Relaxed structures from a DFT study of the etch step (*N)2SiF2 + H2O(g) → (*N)SiF2(OH) + *NH (H2O breaking the Si-N back bond; once the site has reacted with 1 HF) on amorphous Si3N4 with 4.3 NH2 and 4.3 NH per nm²

They can include metastable forms, forms that only their symmetry keeps from distorting, and reference structures, such as a clean host or a free molecule. Many lattices were held, and may come from another functional. Learned potentials proposed many of the starting structures, and made any amorphous part.

A slab (1 F, 26 H, 45 N and 31 Si atoms), relaxed in r2SCAN+rVV10 with the first 39 atoms held:
103
Lattice="10.7284 0 0 0.5929 10.8538 0 0 0 22.5" pbc="T T F"
H 2.188 4.547 6
H 5.754 2.33 6.18
H 10.494 4.261 6.169
H 3.997 7.335 6.398
H 6.981 8.052 6.418
H 3.483 2.948 6.589
H 6.258 10.457 6.727
H 5.228 4.859 6.786
Si 1.007 4.577 6.898
H 1.956 8.568 7.009
H 10.335 1.802 7.179
N 3.734 6.919 7.282
Si 5.192 1.868 7.478
N 3.711 2.662 7.536
N 8.811 6.255 7.483
H 2.967 10.382 7.474
N 5.474 0.144 7.553
H 8.732 0.884 7.606
H 11.187 8.916 7.608
N 0.959 6.191 7.706
Si 7.428 7.49 7.714
N 8.138 0.096 7.828
Si 4.791 5.75 7.882
Si 2.231 7.385 7.867
N 10.335 8.554 8.019
N 1.193 3.546 8.275
Si 10.277 6.88 8.401
N 3.258 10.443 8.433
Si 10.619 2.415 8.501
N 6.178 6.616 8.522
Si 6.697 0.455 8.707
N 6.376 2.136 8.839
Si 2.889 3.427 8.774
Si 9.291 9.658 8.783
Si 8.696 4.95 8.914
N 7.897 8.588 8.904
N 9.094 3.269 8.985
N 3.942 4.813 9.137
N 2.371 7.853 9.543
Si 2.26 0.793 9.617
N 0.539 1.139 9.561
Si 3.486 9.261 9.629
Si 7.495 3.03 9.838
N 9.802 5.958 9.785
N 7.273 4.741 9.891
N 3.072 2.263 10
N 4.981 8.625 9.996
Si 6.639 8.919 10.04
Si 6.427 6.202 10.216
N 7.102 10.532 10.344
N 9.645 10.522 10.314
Si 3.929 5.096 10.823
N 3.429 10.559 10.806
Si 10.524 0.27 10.898
Si 1.963 7.073 11.106
N 7.039 7.592 11.099
N 5.015 6.286 11.25
N 2.306 5.345 11.288
Si 10.031 5.754 11.448
N 7.786 2.459 11.458
Si 8.426 10.336 11.511
Si 3.659 2.451 11.619
N 4.645 3.789 11.587
Si 4.7 7.948 11.613
N 0.963 9.689 11.616
N 11.104 7.06 11.74
N 10.518 4.118 11.828
N 3.035 7.998 12.14
N 4.738 1.269 12.242
N 10.486 1.362 12.266
Si 9.425 2.769 12.284
Si 1.443 4.244 12.341
Si 4.374 10.705 12.264
Si 10.641 8.574 12.423
N 8.961 8.864 12.375
Si 6.448 1.773 12.541
H 5.11 4.007 12.466
N 8.717 6.02 12.508
Si 7.92 7.511 12.544
N 2.231 2.716 12.586
N 5.262 9.28 12.586
Si 2.139 9.366 12.844
N 7.384 0.389 12.898
Si 1.272 1.41 13.234
H 8.607 5.335 13.249
N 2.938 10.836 13.311
H 5.769 9.119 13.452
H 7.86 10.671 13.724
N 6.192 2.878 13.823
F 1.412 4.935 13.795
N 9.006 3.202 13.915
N 0.867 8.781 13.877
N 7.037 7.643 14.035
H 6.936 3.455 14.187
H 6.401 6.885 14.257
H 8.574 2.431 14.417
H 5.404 2.758 14.439
H 9.871 3.398 14.419
H 1.005 8.022 14.533
N 0.778 1.864 14.819
H 7.629 7.809 14.842
H 0.145 1.206 15.26
H 1.548 2.041 15.453

A slab (2 F, 27 H, 45 N and 31 Si atoms), relaxed in r2SCAN+rVV10 with the first 39 atoms held:
105
Lattice="10.7284 0 0 0.5929 10.8538 0 0 0 22.5" pbc="T T F"
H 2.188 4.547 6
H 5.754 2.33 6.18
H 10.494 4.261 6.169
H 3.997 7.335 6.398
H 6.981 8.052 6.418
H 3.483 2.948 6.589
H 6.258 10.457 6.727
H 5.228 4.859 6.786
Si 1.007 4.577 6.898
H 1.956 8.568 7.009
H 10.335 1.802 7.179
N 3.734 6.919 7.282
Si 5.192 1.868 7.478
N 3.711 2.662 7.536
N 8.811 6.255 7.483
H 2.967 10.382 7.474
N 5.474 0.144 7.553
H 8.732 0.884 7.606
H 11.187 8.916 7.608
N 0.959 6.191 7.706
Si 7.428 7.49 7.714
N 8.138 0.096 7.828
Si 4.791 5.75 7.882
Si 2.231 7.385 7.867
N 10.335 8.554 8.019
N 1.193 3.546 8.275
Si 10.277 6.88 8.401
N 3.258 10.443 8.433
Si 10.619 2.415 8.501
N 6.178 6.616 8.522
Si 6.697 0.455 8.707
N 6.376 2.136 8.839
Si 2.889 3.427 8.774
Si 9.291 9.658 8.783
Si 8.696 4.95 8.914
N 7.897 8.588 8.904
N 9.094 3.269 8.985
N 3.942 4.813 9.137
N 2.371 7.853 9.543
Si 2.258 0.789 9.62
N 0.539 1.143 9.56
Si 3.496 9.258 9.629
Si 7.488 3.028 9.843
N 9.809 5.972 9.779
N 7.28 4.742 9.901
N 3.039 2.274 10.022
N 4.992 8.624 10.001
Si 6.649 8.921 10.047
Si 6.452 6.215 10.218
N 7.111 10.532 10.346
N 9.65 10.527 10.315
Si 3.975 5.113 10.814
N 3.435 10.557 10.802
Si 10.528 0.273 10.904
H 0.241 3.688 10.94
Si 1.99 7.095 11.132
N 7.068 7.598 11.103
N 5.052 6.296 11.256
N 2.397 5.386 11.418
Si 10.05 5.741 11.442
N 7.735 2.412 11.45
N 4.687 3.781 11.548
Si 8.435 10.331 11.515
Si 3.685 2.452 11.618
N 10.309 4.041 11.627
Si 4.716 7.959 11.626
N 0.967 9.693 11.614
N 0.399 7.054 11.735
N 3.051 8.037 12.148
N 4.749 1.256 12.216
N 10.509 1.392 12.253
Si 9.352 2.737 12.264
Si 4.373 10.71 12.264
H 5.172 4.004 12.412
Si 10.657 8.565 12.421
N 8.981 8.862 12.375
Si 6.438 1.741 12.547
N 8.786 6.042 12.551
Si 7.947 7.507 12.555
N 5.27 9.291 12.598
N 2.338 2.784 12.709
Si 2.14 9.404 12.849
N 7.39 0.37 12.908
Si 2.217 4.493 12.91
Si 1.28 1.487 13.244
H 8.592 5.305 13.225
N 2.338 0.033 13.293
H 5.82 9.152 13.44
H 7.904 10.664 13.746
N 6.184 2.82 13.848
F 0.998 4.948 13.82
N 8.99 3.257 13.874
F 3.433 4.935 13.87
N 0.879 8.795 13.876
N 7.028 7.636 14.024
H 6.855 3.512 14.146
H 6.305 6.939 14.175
H 5.3 2.858 14.33
H 8.517 2.558 14.437
H 9.869 3.458 14.351
H 1.02 8.057 14.555
N 0.752 1.888 14.829
H 7.604 7.677 14.857
H 10.769 1.266 15.197
H 1.499 1.956 15.51

A slab (2 F, 27 H, 45 N and 31 Si atoms), relaxed in r2SCAN+rVV10 with the first 39 atoms held:
105
Lattice="10.7284 0 0 0.5929 10.8538 0 0 0 22.5" pbc="T T F"
H 2.188 4.547 6
H 5.754 2.33 6.18
H 10.494 4.261 6.169
H 3.997 7.335 6.398
H 6.981 8.052 6.418
H 3.483 2.948 6.589
H 6.258 10.457 6.727
H 5.228 4.859 6.786
Si 1.007 4.577 6.898
H 1.956 8.568 7.009
H 10.335 1.802 7.179
N 3.734 6.919 7.282
Si 5.192 1.868 7.478
N 3.711 2.662 7.536
N 8.811 6.255 7.483
H 2.967 10.382 7.474
N 5.474 0.144 7.553
H 8.732 0.884 7.606
H 11.187 8.916 7.608
N 0.959 6.191 7.706
Si 7.428 7.49 7.714
N 8.138 0.096 7.828
Si 4.791 5.75 7.882
Si 2.231 7.385 7.867
N 10.335 8.554 8.019
N 1.193 3.546 8.275
Si 10.277 6.88 8.401
N 3.258 10.443 8.433
Si 10.619 2.415 8.501
N 6.178 6.616 8.522
Si 6.697 0.455 8.707
N 6.376 2.136 8.839
Si 2.889 3.427 8.774
Si 9.291 9.658 8.783
Si 8.696 4.95 8.914
N 7.897 8.588 8.904
N 9.094 3.269 8.985
N 3.942 4.813 9.137
N 2.371 7.853 9.543
Si 2.258 0.79 9.619
N 0.539 1.14 9.556
Si 3.493 9.26 9.632
Si 7.489 3.027 9.844
N 9.808 5.974 9.778
N 7.282 4.743 9.906
N 3.047 2.269 10.014
N 4.99 8.629 10.002
Si 6.648 8.923 10.046
Si 6.449 6.215 10.217
N 7.114 10.533 10.347
N 9.655 10.521 10.315
Si 3.974 5.111 10.816
N 3.427 10.56 10.808
Si 10.534 0.27 10.904
H 0.228 3.696 10.928
Si 1.986 7.093 11.132
N 7.062 7.6 11.104
N 5.049 6.297 11.254
N 7.742 2.407 11.448
N 2.392 5.385 11.416
Si 10.046 5.743 11.44
Si 8.44 10.329 11.515
Si 3.682 2.448 11.613
N 4.678 3.781 11.557
N 10.296 4.046 11.617
Si 4.714 7.959 11.626
N 0.966 9.691 11.626
N 0.396 7.05 11.737
N 3.05 8.034 12.148
N 4.748 1.255 12.22
N 10.519 1.395 12.244
Si 9.366 2.722 12.254
Si 4.369 10.71 12.272
H 5.175 3.986 12.424
Si 10.656 8.561 12.43
N 8.982 8.858 12.377
Si 6.443 1.738 12.552
N 8.794 6.051 12.565
Si 7.941 7.513 12.554
N 5.264 9.291 12.6
N 2.321 2.773 12.681
N 7.398 0.368 12.908
Si 2.22 4.475 12.898
Si 2.138 9.393 12.86
H 8.451 5.281 13.128
N 2.336 0.021 13.314
Si 1.282 1.466 13.266
H 5.818 9.151 13.441
N 6.199 2.856 13.819
F 0.989 4.88 13.833
H 7.94 10.673 13.755
N 9.037 3.229 13.883
F 3.416 4.937 13.87
N 0.882 8.77 13.881
N 7.016 7.631 14.019
H 6.985 3.351 14.218
H 9.783 3.831 14.217
H 6.292 6.934 14.164
H 5.389 2.787 14.416
H 8.921 2.466 14.541
H 1.021 8.032 14.557
N 0.818 1.689 14.899
H 7.589 7.667 14.856
H 0.524 2.595 15.231
H 1.461 1.271 15.558

A slab (2 F, 27 H, 45 N and 31 Si atoms), relaxed in r2SCAN+rVV10 with the first 39 atoms held:
105
Lattice="10.7284 0 0 0.5929 10.8538 0 0 0 22.5" pbc="T T F"
H 2.188 4.547 6
H 5.754 2.33 6.18
H 10.494 4.261 6.169
H 3.997 7.335 6.398
H 6.981 8.052 6.418
H 3.483 2.948 6.589
H 6.258 10.457 6.727
H 5.228 4.859 6.786
Si 1.007 4.577 6.898
H 1.956 8.568 7.009
H 10.335 1.802 7.179
N 3.734 6.919 7.282
Si 5.192 1.868 7.478
N 3.711 2.662 7.536
N 8.811 6.255 7.483
H 2.967 10.382 7.474
N 5.474 0.144 7.553
H 8.732 0.884 7.606
H 11.187 8.916 7.608
N 0.959 6.191 7.706
Si 7.428 7.49 7.714
N 8.138 0.096 7.828
Si 4.791 5.75 7.882
Si 2.231 7.385 7.867
N 10.335 8.554 8.019
N 1.193 3.546 8.275
Si 10.277 6.88 8.401
N 3.258 10.443 8.433
Si 10.619 2.415 8.501
N 6.178 6.616 8.522
Si 6.697 0.455 8.707
N 6.376 2.136 8.839
Si 2.889 3.427 8.774
Si 9.291 9.658 8.783
Si 8.696 4.95 8.914
N 7.897 8.588 8.904
N 9.094 3.269 8.985
N 3.942 4.813 9.137
N 2.371 7.853 9.543
Si 2.257 0.789 9.62
N 0.539 1.143 9.56
Si 3.496 9.258 9.629
Si 7.488 3.028 9.843
N 9.809 5.972 9.779
N 7.28 4.742 9.901
N 3.039 2.274 10.022
N 4.992 8.624 10.002
Si 6.65 8.92 10.048
Si 6.453 6.215 10.219
N 7.111 10.532 10.346
N 9.65 10.526 10.315
Si 3.975 5.113 10.814
N 3.435 10.557 10.802
Si 10.528 0.273 10.904
H 0.242 3.687 10.94
Si 1.989 7.094 11.132
N 7.07 7.597 11.102
N 5.052 6.296 11.257
N 7.735 2.412 11.45
N 2.397 5.386 11.418
Si 10.05 5.74 11.442
N 4.686 3.781 11.548
Si 8.435 10.331 11.515
Si 3.685 2.452 11.617
N 10.309 4.041 11.626
Si 4.714 7.959 11.626
N 0.967 9.693 11.614
N 0.399 7.053 11.735
N 3.051 8.037 12.148
N 4.749 1.256 12.216
N 10.509 1.392 12.253
Si 9.353 2.737 12.264
Si 4.374 10.71 12.264
H 5.173 4.003 12.413
Si 10.656 8.565 12.422
N 8.981 8.862 12.377
Si 6.438 1.742 12.547
N 8.785 6.041 12.55
Si 7.947 7.506 12.555
N 5.27 9.291 12.597
N 2.338 2.784 12.709
Si 2.14 9.404 12.849
N 7.39 0.371 12.908
Si 2.217 4.493 12.91
Si 1.28 1.486 13.244
H 8.595 5.306 13.227
N 2.339 0.033 13.294
H 5.815 9.148 13.442
H 7.903 10.664 13.746
N 6.185 2.822 13.847
F 0.997 4.948 13.82
N 8.992 3.257 13.874
F 3.432 4.936 13.871
N 0.879 8.795 13.877
N 7.029 7.636 14.024
H 6.858 3.51 14.146
H 6.319 6.929 14.185
H 5.303 2.858 14.332
H 9.871 3.461 14.35
H 8.521 2.556 14.438
H 1.02 8.057 14.555
N 0.752 1.887 14.83
H 7.605 7.698 14.856
H 10.768 1.266 15.196
H 1.499 1.952 15.511

A slab (2 F, 29 H, 45 N, 1 O and 31 Si atoms), relaxed in r2SCAN+rVV10 with the first 39 atoms held:
108
Lattice="10.7284 0 0 0.5929 10.8538 0 0 0 22.5" pbc="T T F"
H 2.188 4.547 6
H 5.754 2.33 6.18
H 10.494 4.261 6.169
H 3.997 7.335 6.398
H 6.981 8.052 6.418
H 3.483 2.948 6.589
H 6.258 10.457 6.727
H 5.228 4.859 6.786
Si 1.007 4.577 6.898
H 1.956 8.568 7.009
H 10.335 1.802 7.179
N 3.734 6.919 7.282
Si 5.192 1.868 7.478
N 3.711 2.662 7.536
N 8.811 6.255 7.483
H 2.967 10.382 7.474
N 5.474 0.144 7.553
H 8.732 0.884 7.606
H 11.187 8.916 7.608
N 0.959 6.191 7.706
Si 7.428 7.49 7.714
N 8.138 0.096 7.828
Si 4.791 5.75 7.882
Si 2.231 7.385 7.867
N 10.335 8.554 8.019
N 1.193 3.546 8.275
Si 10.277 6.88 8.401
N 3.258 10.443 8.433
Si 10.619 2.415 8.501
N 6.178 6.616 8.522
Si 6.697 0.455 8.707
N 6.376 2.136 8.839
Si 2.889 3.427 8.774
Si 9.291 9.658 8.783
Si 8.696 4.95 8.914
N 7.897 8.588 8.904
N 9.094 3.269 8.985
N 3.942 4.813 9.137
N 2.371 7.853 9.543
Si 2.257 0.789 9.621
N 0.538 1.14 9.556
Si 3.498 9.258 9.629
Si 7.49 3.028 9.842
N 9.808 5.973 9.778
N 7.28 4.741 9.899
N 3.031 2.278 10.029
N 4.992 8.623 10.001
Si 6.65 8.919 10.048
Si 6.452 6.214 10.219
N 7.109 10.532 10.346
N 9.649 10.525 10.315
Si 3.975 5.112 10.816
N 3.439 10.558 10.801
Si 10.529 0.269 10.899
H 0.232 3.694 10.91
Si 1.987 7.097 11.129
N 7.071 7.595 11.101
N 5.05 6.297 11.255
N 7.744 2.413 11.447
N 2.389 5.385 11.408
Si 10.05 5.742 11.44
Si 8.433 10.331 11.516
Si 3.686 2.452 11.622
N 4.677 3.785 11.561
N 10.322 4.042 11.619
Si 4.714 7.958 11.626
N 0.968 9.691 11.612
N 0.398 7.055 11.735
N 3.05 8.034 12.149
N 4.752 1.259 12.227
N 10.51 1.392 12.244
Si 9.361 2.739 12.257
Si 4.377 10.71 12.265
H 5.168 3.979 12.434
Si 10.655 8.567 12.422
N 8.98 8.862 12.377
N 8.783 6.037 12.546
Si 6.448 1.752 12.553
Si 7.947 7.505 12.554
N 5.273 9.29 12.595
N 2.345 2.78 12.739
Si 2.141 9.403 12.849
N 7.391 0.371 12.909
Si 2.191 4.5 12.897
H 8.604 5.31 13.234
N 2.34 0.032 13.29
Si 1.265 1.471 13.25
H 5.806 9.141 13.447
H 7.905 10.665 13.746
N 6.212 2.884 13.804
F 0.973 4.945 13.815
N 9.026 3.262 13.873
F 3.394 4.966 13.87
N 0.877 8.8 13.875
N 7.029 7.631 14.022
H 6.957 3.499 14.095
H 6.347 6.899 14.194
H 9.909 3.481 14.332
H 8.573 2.559 14.448
H 5.496 2.736 14.509
H 3.411 2.54 14.61
H 1.013 8.074 14.567
N 0.742 1.853 14.837
H 7.601 7.732 14.853
H 10.703 1.285 15.175
H 1.486 1.854 15.529
O 3.732 2.573 15.528
H 3.636 3.507 15.745

A slab (2 F, 29 H, 45 N, 1 O and 31 Si atoms), relaxed in r2SCAN+rVV10 with the first 39 atoms held:
108
Lattice="10.7284 0 0 0.5929 10.8538 0 0 0 22.5" pbc="T T F"
H 2.188 4.547 6
H 5.754 2.33 6.18
H 10.494 4.261 6.169
H 3.997 7.335 6.398
H 6.981 8.052 6.418
H 3.483 2.948 6.589
H 6.258 10.457 6.727
H 5.228 4.859 6.786
Si 1.007 4.577 6.898
H 1.956 8.568 7.009
H 10.335 1.802 7.179
N 3.734 6.919 7.282
Si 5.192 1.868 7.478
N 3.711 2.662 7.536
N 8.811 6.255 7.483
H 2.967 10.382 7.474
N 5.474 0.144 7.553
H 8.732 0.884 7.606
H 11.187 8.916 7.608
N 0.959 6.191 7.706
Si 7.428 7.49 7.714
N 8.138 0.096 7.828
Si 4.791 5.75 7.882
Si 2.231 7.385 7.867
N 10.335 8.554 8.019
N 1.193 3.546 8.275
Si 10.277 6.88 8.401
N 3.258 10.443 8.433
Si 10.619 2.415 8.501
N 6.178 6.616 8.522
Si 6.697 0.455 8.707
N 6.376 2.136 8.839
Si 2.889 3.427 8.774
Si 9.291 9.658 8.783
Si 8.696 4.95 8.914
N 7.897 8.588 8.904
N 9.094 3.269 8.985
N 3.942 4.813 9.137
N 2.371 7.853 9.543
Si 2.252 0.804 9.618
N 0.529 1.138 9.567
Si 3.483 9.27 9.65
Si 7.51 3.017 9.827
N 9.815 5.948 9.776
N 7.274 4.729 9.894
N 3.018 2.316 10.048
N 4.988 8.642 9.991
Si 6.646 8.932 10.042
Si 6.474 6.215 10.201
N 7.104 10.544 10.342
N 9.639 10.483 10.315
Si 3.907 5.175 10.799
N 3.419 10.593 10.81
Si 10.507 0.242 10.894
Si 1.953 7.153 11.114
N 7.065 7.606 11.095
N 5.077 6.28 11.185
N 7.72 2.411 11.438
H 0.483 3.683 11.392
N 2.423 5.529 11.494
Si 10.07 5.724 11.451
Si 8.417 10.334 11.527
Si 4.739 7.953 11.605
Si 3.494 2.453 11.701
N 10.316 4.036 11.721
N 11.079 7.1 11.674
N 0.965 9.693 11.659
N 4.194 3.99 12.04
N 3.063 8.073 12.084
N 4.705 1.321 12.194
N 10.386 1.308 12.257
Si 9.336 2.718 12.277
Si 4.349 10.714 12.278
Si 10.624 8.567 12.433
N 8.95 8.88 12.414
Si 6.406 1.748 12.528
H 5.128 3.913 12.473
N 8.776 6.046 12.532
Si 7.926 7.508 12.559
N 5.303 9.31 12.559
N 2.131 2.459 12.717
N 7.341 0.38 12.915
Si 2.141 9.306 12.887
Si 2.966 5.143 13.203
H 8.576 5.325 13.217
Si 1.124 1.204 13.284
H 5.768 9.145 13.448
N 2.941 10.731 13.381
H 2.533 2.822 13.601
N 6.173 2.945 13.725
F 4.093 6.202 13.692
H 7.82 10.653 13.735
N 8.972 3.189 13.911
F 1.622 5.71 13.932
N 0.86 8.701 13.888
H 6.929 3.541 14.033
N 6.984 7.592 14.011
H 6.225 6.925 14.122
H 5.351 2.976 14.312
H 9.818 3.514 14.371
H 8.531 2.493 14.502
O 3.274 4.022 14.456
H 0.988 7.901 14.495
N 0.63 1.466 14.906
H 7.534 7.604 14.861
H 10.377 1.332 15.099
H 2.691 4.192 15.204
H 1.172 0.942 15.581

A slab (2 F, 29 H, 45 N, 1 O and 31 Si atoms), relaxed in r2SCAN+rVV10 with the first 39 atoms held:
108
Lattice="10.7284 0 0 0.5929 10.8538 0 0 0 22.5" pbc="T T F"
H 2.188 4.547 6
H 5.754 2.33 6.18
H 10.494 4.261 6.169
H 3.997 7.335 6.398
H 6.981 8.052 6.418
H 3.483 2.948 6.589
H 6.258 10.457 6.727
H 5.228 4.859 6.786
Si 1.007 4.577 6.898
H 1.956 8.568 7.009
H 10.335 1.802 7.179
N 3.734 6.919 7.282
Si 5.192 1.868 7.478
N 3.711 2.662 7.536
N 8.811 6.255 7.483
H 2.967 10.382 7.474
N 5.474 0.144 7.553
H 8.732 0.884 7.606
H 11.187 8.916 7.608
N 0.959 6.191 7.706
Si 7.428 7.49 7.714
N 8.138 0.096 7.828
Si 4.791 5.75 7.882
Si 2.231 7.385 7.867
N 10.335 8.554 8.019
N 1.193 3.546 8.275
Si 10.277 6.88 8.401
N 3.258 10.443 8.433
Si 10.619 2.415 8.501
N 6.178 6.616 8.522
Si 6.697 0.455 8.707
N 6.376 2.136 8.839
Si 2.889 3.427 8.774
Si 9.291 9.658 8.783
Si 8.696 4.95 8.914
N 7.897 8.588 8.904
N 9.094 3.269 8.985
N 3.942 4.813 9.137
N 2.371 7.853 9.543
Si 2.262 0.791 9.619
N 0.546 1.152 9.559
Si 3.491 9.259 9.634
Si 7.484 3.03 9.848
N 9.802 5.979 9.779
N 7.281 4.748 9.905
N 3.046 2.273 10.021
N 4.992 8.631 9.996
Si 6.644 8.932 10.036
Si 6.444 6.217 10.226
N 7.112 10.537 10.343
N 9.654 10.554 10.295
Si 3.974 5.096 10.813
N 3.434 10.56 10.804
Si 10.532 0.28 10.895
H 0.22 3.692 10.923
Si 2.005 7.091 11.128
N 5.04 6.283 11.249
N 6.994 7.635 11.154
N 2.396 5.377 11.412
Si 10.047 5.747 11.441
N 7.728 2.41 11.454
Si 8.449 10.336 11.496
Si 3.684 2.441 11.62
N 4.687 3.769 11.554
N 10.303 4.044 11.624
Si 4.762 7.954 11.628
N 0.977 9.692 11.584
N 0.415 7.044 11.728
N 3.069 8.042 12.135
N 4.745 1.242 12.223
N 10.498 1.39 12.251
Si 9.346 2.739 12.266
N 9.01 8.858 12.295
Si 4.354 10.707 12.28
H 5.17 3.996 12.419
Si 10.67 8.563 12.387
N 8.772 6.058 12.535
Si 6.435 1.73 12.554
Si 7.956 7.537 12.571
N 2.328 2.775 12.702
N 5.198 9.273 12.69
Si 2.137 9.406 12.832
N 7.373 0.343 12.897
Si 2.187 4.479 12.891
Si 1.264 1.485 13.246
H 8.577 5.331 13.22
H 6.054 9.3 13.237
N 2.318 0.037 13.292
F 0.98 4.947 13.81
H 7.946 10.66 13.754
N 6.185 2.805 13.855
N 8.986 3.269 13.87
F 3.403 4.923 13.868
N 0.871 8.801 13.85
H 6.838 3.518 14.142
N 7.162 7.803 14.062
H 8.5 2.589 14.445
H 5.313 2.813 14.362
H 9.86 3.48 14.35
H 6.306 7.344 14.374
H 4.34 8.081 14.414
H 3.925 6.62 14.6
H 1.002 8.086 14.555
N 0.741 1.899 14.827
H 7.789 7.912 14.85
O 4.445 7.324 15.009
H 10.743 1.298 15.199
H 1.485 1.96 15.511

A slab (2 F, 29 H, 45 N, 1 O and 31 Si atoms), relaxed in r2SCAN+rVV10 with the first 39 atoms held:
108
Lattice="10.7284 0 0 0.5929 10.8538 0 0 0 22.5" pbc="T T F"
H 2.188 4.547 6
H 5.754 2.33 6.18
H 10.494 4.261 6.169
H 3.997 7.335 6.398
H 6.981 8.052 6.418
H 3.483 2.948 6.589
H 6.258 10.457 6.727
H 5.228 4.859 6.786
Si 1.007 4.577 6.898
H 1.956 8.568 7.009
H 10.335 1.802 7.179
N 3.734 6.919 7.282
Si 5.192 1.868 7.478
N 3.711 2.662 7.536
N 8.811 6.255 7.483
H 2.967 10.382 7.474
N 5.474 0.144 7.553
H 8.732 0.884 7.606
H 11.187 8.916 7.608
N 0.959 6.191 7.706
Si 7.428 7.49 7.714
N 8.138 0.096 7.828
Si 4.791 5.75 7.882
Si 2.231 7.385 7.867
N 10.335 8.554 8.019
N 1.193 3.546 8.275
Si 10.277 6.88 8.401
N 3.258 10.443 8.433
Si 10.619 2.415 8.501
N 6.178 6.616 8.522
Si 6.697 0.455 8.707
N 6.376 2.136 8.839
Si 2.889 3.427 8.774
Si 9.291 9.658 8.783
Si 8.696 4.95 8.914
N 7.897 8.588 8.904
N 9.094 3.269 8.985
N 3.942 4.813 9.137
N 2.371 7.853 9.543
Si 2.255 0.789 9.619
N 0.537 1.141 9.557
Si 3.496 9.257 9.629
Si 7.487 3.029 9.842
N 9.808 5.974 9.778
N 7.28 4.743 9.899
N 3.035 2.275 10.025
N 4.992 8.626 10
Si 6.65 8.92 10.047
Si 6.453 6.215 10.219
N 7.112 10.532 10.345
N 9.651 10.519 10.314
Si 3.976 5.11 10.817
N 3.429 10.556 10.803
Si 10.527 0.271 10.9
H 0.231 3.694 10.912
Si 1.989 7.097 11.131
N 7.069 7.599 11.105
N 5.051 6.297 11.254
N 7.737 2.417 11.448
N 2.394 5.389 11.414
Si 10.05 5.745 11.44
Si 8.435 10.327 11.515
Si 3.682 2.452 11.621
N 4.677 3.783 11.563
N 10.315 4.044 11.616
Si 4.716 7.957 11.625
N 0.972 9.699 11.622
N 0.399 7.059 11.732
N 3.053 8.037 12.147
N 4.752 1.256 12.215
N 10.5 1.393 12.243
Si 9.354 2.744 12.256
Si 4.381 10.709 12.254
H 5.153 3.977 12.445
Si 10.66 8.568 12.426
N 8.985 8.861 12.379
N 8.785 6.041 12.548
Si 6.446 1.749 12.55
Si 7.949 7.507 12.557
N 5.27 9.29 12.595
N 2.328 2.78 12.716
N 7.388 0.367 12.904
Si 2.194 4.495 12.898
Si 2.147 9.405 12.855
Si 1.257 1.484 13.243
H 8.592 5.306 13.225
N 2.352 0.039 13.304
H 5.833 9.145 13.429
N 6.191 2.865 13.815
F 0.973 4.954 13.804
H 7.931 10.673 13.751
N 9.013 3.275 13.867
F 3.399 4.915 13.883
N 0.885 8.797 13.879
N 7.03 7.641 14.024
H 6.931 3.474 14.131
H 6.335 6.922 14.199
H 9.894 3.508 14.324
H 5.51 2.638 14.533
H 8.57 2.573 14.45
H 1.019 8.072 14.572
N 0.716 1.86 14.824
H 3.455 2.683 14.842
H 7.601 7.734 14.856
H 3.517 1.179 15.008
H 10.672 1.292 15.15
H 1.434 1.892 15.539
O 3.743 2.003 15.467

A slab (2 F, 29 H, 45 N, 1 O and 31 Si atoms), relaxed in r2SCAN+rVV10 with the first 39 atoms held:
108
Lattice="10.7284 0 0 0.5929 10.8538 0 0 0 22.5" pbc="T T F"
H 2.188 4.547 6
H 5.754 2.33 6.18
H 10.494 4.261 6.169
H 3.997 7.335 6.398
H 6.981 8.052 6.418
H 3.483 2.948 6.589
H 6.258 10.457 6.727
H 5.228 4.859 6.786
Si 1.007 4.577 6.898
H 1.956 8.568 7.009
H 10.335 1.802 7.179
N 3.734 6.919 7.282
Si 5.192 1.868 7.478
N 3.711 2.662 7.536
N 8.811 6.255 7.483
H 2.967 10.382 7.474
N 5.474 0.144 7.553
H 8.732 0.884 7.606
H 11.187 8.916 7.608
N 0.959 6.191 7.706
Si 7.428 7.49 7.714
N 8.138 0.096 7.828
Si 4.791 5.75 7.882
Si 2.231 7.385 7.867
N 10.335 8.554 8.019
N 1.193 3.546 8.275
Si 10.277 6.88 8.401
N 3.258 10.443 8.433
Si 10.619 2.415 8.501
N 6.178 6.616 8.522
Si 6.697 0.455 8.707
N 6.376 2.136 8.839
Si 2.889 3.427 8.774
Si 9.291 9.658 8.783
Si 8.696 4.95 8.914
N 7.897 8.588 8.904
N 9.094 3.269 8.985
N 3.942 4.813 9.137
N 2.371 7.853 9.543
Si 2.256 0.79 9.617
N 0.538 1.142 9.558
Si 3.493 9.258 9.629
Si 7.488 3.027 9.846
N 9.809 5.975 9.778
N 7.282 4.743 9.904
N 3.046 2.268 10.013
N 4.99 8.629 10
Si 6.649 8.922 10.045
Si 6.45 6.215 10.218
N 7.113 10.532 10.345
N 9.653 10.524 10.316
Si 3.973 5.109 10.818
N 3.423 10.556 10.805
Si 10.53 0.274 10.904
H 0.235 3.697 10.935
Si 1.987 7.092 11.131
N 7.061 7.601 11.106
N 5.049 6.296 11.251
N 2.389 5.385 11.413
Si 10.047 5.747 11.441
N 7.74 2.413 11.454
Si 8.435 10.333 11.515
Si 3.682 2.449 11.613
N 4.674 3.783 11.563
N 10.298 4.047 11.618
Si 4.718 7.956 11.623
N 0.968 9.697 11.623
N 0.397 7.056 11.74
N 3.052 8.034 12.144
N 4.752 1.251 12.201
N 10.513 1.396 12.251
Si 9.361 2.732 12.257
Si 4.381 10.708 12.251
H 5.149 3.973 12.448
Si 10.658 8.568 12.429
N 8.983 8.862 12.378
Si 6.439 1.748 12.561
N 8.792 6.054 12.56
Si 7.943 7.515 12.556
N 5.266 9.288 12.597
N 2.314 2.779 12.675
Si 2.146 9.395 12.848
N 7.392 0.37 12.908
Si 2.218 4.481 12.901
H 8.479 5.286 13.144
N 2.35 0.022 13.309
Si 1.294 1.473 13.251
H 5.829 9.148 13.431
N 6.154 2.843 13.831
F 0.979 4.878 13.828
H 7.928 10.675 13.754
N 9.023 3.274 13.869
F 3.408 4.95 13.868
N 0.888 8.79 13.881
N 7.02 7.642 14.02
H 6.892 3.413 14.211
H 6.308 6.937 14.185
H 9.779 3.83 14.254
H 5.387 2.649 14.474
H 8.705 2.588 14.541
H 1.027 8.052 14.559
N 0.954 1.736 14.921
H 7.587 7.719 14.858
H 3.725 0.894 15.052
H 0.211 2.374 15.169
H 0.829 0.872 15.435
O 3.911 1.693 15.563
H 3.031 2.104 15.573
